Relaxed structures: I41md NbAs(001) on Pnma Sr3SiO(100)

6 cells of NbAs(001) on 1 of Sr3SiO(100), with [010] along [001]; the film is strained by +3.1% and −2.9% in the plane and +0.2% along its normal. The learned potential PET-MAD placed the film on the substrate, for up to three pairs of terminations. DFT then relaxed up to 6 Å on each side of the interface, with the rest of the substrate held and the rest of the film rigid, and the same atoms of each slab alone.

The interface (24 As, 24 Nb, 14 O, 14 Si and 42 Sr atoms), relaxed in r2SCAN+rVV10:
118
Lattice="7.1204 0 0 0 10.0566 0 0 0 50.4" pbc="T T F"
Sr 1.285 0.062 7.414
Sr 1.285 4.967 7.413
Sr 3.932 2.515 8.484
O 3.379 0.053 8.705
O 3.379 4.97 8.703
Sr 3.501 7.544 8.73
Si 0.223 7.542 8.846
Si 0.118 2.514 8.96
Sr 5.576 5.193 10.151
Sr 5.574 9.891 10.152
Sr 2.043 0.248 10.767
Sr 2.043 4.779 10.766
Si 3.635 7.543 12.118
Sr 6.735 2.515 12.249
Sr 0.329 7.543 12.233
O 7.112 0.012 12.262
O 7.113 5.014 12.261
Si 3.574 2.515 12.422
Sr 5.162 5.318 13.838
Sr 5.162 9.767 13.838
Sr 1.602 0.29 14.192
Sr 1.602 4.738 14.192
Sr 3.958 2.514 15.747
Si 7.096 7.543 15.675
O 3.56 0 15.792
O 3.56 5.028 15.792
Sr 3.163 7.543 15.836
Si 0.025 2.514 15.909
Sr 5.519 5.318 17.392
Sr 5.519 9.767 17.392
Sr 1.958 0.29 17.745
Sr 1.958 4.738 17.745
Si 3.585 7.543 19.228
O 0 0 19.345
Sr 6.723 2.514 19.301
O 0 5.028 19.345
Sr 0.398 7.543 19.39
Si 3.535 2.514 19.462
Sr 5.162 5.318 20.945
Sr 5.162 9.767 20.945
Sr 1.602 0.29 21.299
Sr 1.602 4.738 21.299
Si 7.096 7.543 22.782
O 3.56 0 22.899
Sr 3.958 2.514 22.855
O 3.56 5.028 22.899
Sr 3.163 7.543 22.943
Si 0.025 2.514 23.016
Sr 5.519 5.318 24.499
Sr 5.519 9.767 24.499
Sr 1.958 0.29 24.853
Sr 1.958 4.738 24.853
Si 3.556 7.543 26.237
Sr 6.853 2.514 26.329
O 7.109 0.015 26.542
Si 3.558 2.514 26.455
O 7.109 5.013 26.542
Sr 0.375 7.542 26.643
Sr 4.863 5.15 27.753
Sr 4.863 9.934 27.753
Sr 1.449 0.276 28.796
Sr 1.449 4.752 28.797
O 3.637 0.012 29.722
O 3.637 5.016 29.722
Sr 3.263 7.542 30.21
Si 0.214 7.542 30.297
Sr 3.523 2.514 30.506
Si 0.302 2.513 31.016
Sr 5.588 5.225 31.127
Sr 5.587 9.859 31.127
Nb 0.779 7.54 32.971
Nb 0.812 0.961 33.186
Nb 0.811 4.064 33.187
Nb 4.313 7.541 33.545
Nb 4.308 0.856 33.676
Nb 4.308 4.168 33.675
As 2.448 5.88 34.146
As 6.24 5.866 34.119
As 2.448 9.201 34.147
As 6.241 9.216 34.118
As 2.478 2.512 34.304
As 6.189 2.512 34.262
Nb 2.53 0.814 36.249
Nb 6.128 0.815 36.218
Nb 2.53 4.21 36.249
Nb 6.128 4.21 36.218
Nb 2.53 7.54 36.209
Nb 6.114 7.541 36.166
As 0.763 2.512 37.2
As 4.331 2.512 37.2
As 0.759 5.885 37.19
As 4.331 5.879 37.185
As 0.759 9.196 37.191
As 4.33 9.202 37.185
Nb 2.546 2.512 39.122
Nb 6.106 2.512 39.122
Nb 2.546 5.864 39.122
Nb 6.106 5.864 39.122
Nb 2.546 9.217 39.122
Nb 6.106 9.217 39.122
As 0.766 0.835 40.115
As 4.326 0.835 40.115
As 0.766 4.188 40.115
As 4.326 4.188 40.115
As 0.766 7.54 40.115
As 4.326 7.54 40.115
Nb 0.766 2.512 42.138
Nb 4.327 2.512 42.138
Nb 0.766 5.864 42.138
Nb 4.327 5.864 42.138
Nb 0.766 9.216 42.138
Nb 4.327 9.216 42.138
As 2.543 0.837 43.052
As 6.103 0.837 43.052
As 2.543 4.189 43.052
As 6.103 4.189 43.052
As 2.543 7.541 43.052
As 6.103 7.541 43.052

The strained slab of I41md NbAs(001) alone (24 As and 24 Nb atoms), relaxed in r2SCAN+rVV10:
48
Lattice="7.1204 0 0 0 10.0566 0 0 0 23.04" pbc="T T F"
Nb 0.784 0.849 6.489
Nb 0.846 4.186 6.496
Nb 0.784 7.528 6.488
Nb 4.363 0.836 6.779
Nb 4.292 4.187 6.768
Nb 4.362 7.54 6.781
As 2.506 2.492 7.435
As 6.192 2.534 7.383
As 6.192 5.841 7.38
As 2.505 5.883 7.432
As 2.503 9.217 7.391
As 6.204 9.216 7.393
Nb 2.566 0.828 9.435
Nb 6.131 0.84 9.414
Nb 2.565 4.188 9.434
Nb 6.132 4.188 9.419
Nb 2.566 7.547 9.433
Nb 6.131 7.535 9.413
As 0.786 2.51 10.404
As 4.35 2.511 10.407
As 0.786 5.865 10.403
As 4.35 5.865 10.406
As 0.782 9.216 10.401
As 4.356 9.216 10.404
Nb 2.568 2.512 12.337
Nb 6.129 2.512 12.337
Nb 2.568 5.864 12.337
Nb 6.129 5.864 12.337
Nb 2.568 9.216 12.337
Nb 6.129 9.216 12.337
As 0.789 0.835 13.33
As 4.349 0.835 13.33
As 0.789 4.187 13.33
As 4.349 4.187 13.33
As 0.789 7.539 13.33
As 4.349 7.539 13.33
Nb 0.789 2.511 15.353
Nb 4.349 2.511 15.353
Nb 0.789 5.863 15.353
Nb 4.349 5.863 15.353
Nb 0.789 9.216 15.353
Nb 4.349 9.216 15.353
As 2.566 0.836 16.267
As 6.126 0.836 16.267
As 2.566 4.188 16.267
As 6.126 4.188 16.267
As 2.566 7.54 16.267
As 6.126 7.54 16.267
